Relaxed point defects in ScAgTe2 (P-3m1)

Each is one defect in a periodic cell, named by the atoms that it adds and removes. Nearby atoms may have rearranged, and its site needn't be the most stable one. Unless it was free, the lattice is the bulk crystal's, which may come from another functional.

One Ag vacancy (Ag17Sc18Te36), relaxed in r2SCAN+rVV10:
71
Lattice="-12.5542 0 0 6.2771 -10.8722 0 -18.8312 10.8722 13.7157" pbc="T T T"
Sc -8.342 -7.242 0.013
Sc -4.212 -7.242 0.013
Sc -10.442 -3.603 0.013
Sc -6.277 -3.624 0.022
Sc -2.112 -3.603 0.013
Sc -12.554 0 0.01
Sc -8.378 -0.027 0.013
Sc -4.176 -0.027 0.013
Te -6.277 -8.487 1.666
Te -2.094 -8.457 1.66
Te 2.094 -8.457 1.66
Te -8.37 -4.833 1.696
Te -4.184 -4.833 1.696
Te 0 -4.83 1.66
Te -10.488 -1.193 1.666
Te -6.277 -1.207 1.696
Te -2.066 -1.193 1.666
Ag -8.326 -7.323 3.429
Ag -4.228 -7.323 3.429
Ag 0 -7.248 3.415
Ag -6.277 -3.624 3.443
Ag -10.505 -3.549 3.429
Ag -2.049 -3.549 3.429
Ag -8.456 0 3.429
Ag -4.098 0 3.429
Te -10.461 -6.04 5.162
Te -6.277 -6.042 5.197
Te -2.093 -6.04 5.162
Te -12.554 -2.385 5.192
Te -8.371 -2.415 5.197
Te -4.183 -2.415 5.197
Te -14.62 1.193 5.192
Te -10.488 1.193 5.192
Te -6.277 1.207 5.162
Sc -14.619 -3.63 6.845
Sc -10.489 -3.63 6.845
Sc -16.731 0.027 6.845
Sc -12.554 0 6.848
Sc -8.378 0.027 6.845
Sc -18.831 3.624 6.836
Sc -14.666 3.603 6.845
Sc -10.442 3.603 6.845
Sc -6.277 -3.624 6.862
Te -18.831 -1.197 8.521
Te -14.65 -1.21 8.526
Te -10.458 -1.21 8.526
Te -20.91 2.424 8.537
Te -16.753 2.424 8.537
Te -12.554 2.42 8.526
Te -23.006 6.034 8.521
Te -18.831 6.024 8.537
Te -14.656 6.034 8.521
Ag -20.927 0 10.287
Ag -16.735 0 10.287
Ag -12.554 0 10.287
Ag -23.018 3.621 10.287
Ag -18.831 3.624 10.322
Ag -14.645 3.621 10.287
Ag -25.108 7.248 10.252
Ag -20.922 7.251 10.287
Ag -16.741 7.251 10.287
Te -23.012 1.21 12.048
Te -14.65 1.21 12.048
Te -25.108 4.848 12.036
Te -27.187 8.448 12.036
Te -23.03 8.448 12.036
Te -18.831 8.452 12.048
Te -18.831 1.197 12.053
Te -20.933 4.838 12.053
Te -16.729 4.838 12.053
Sc -18.831 3.624 13.711
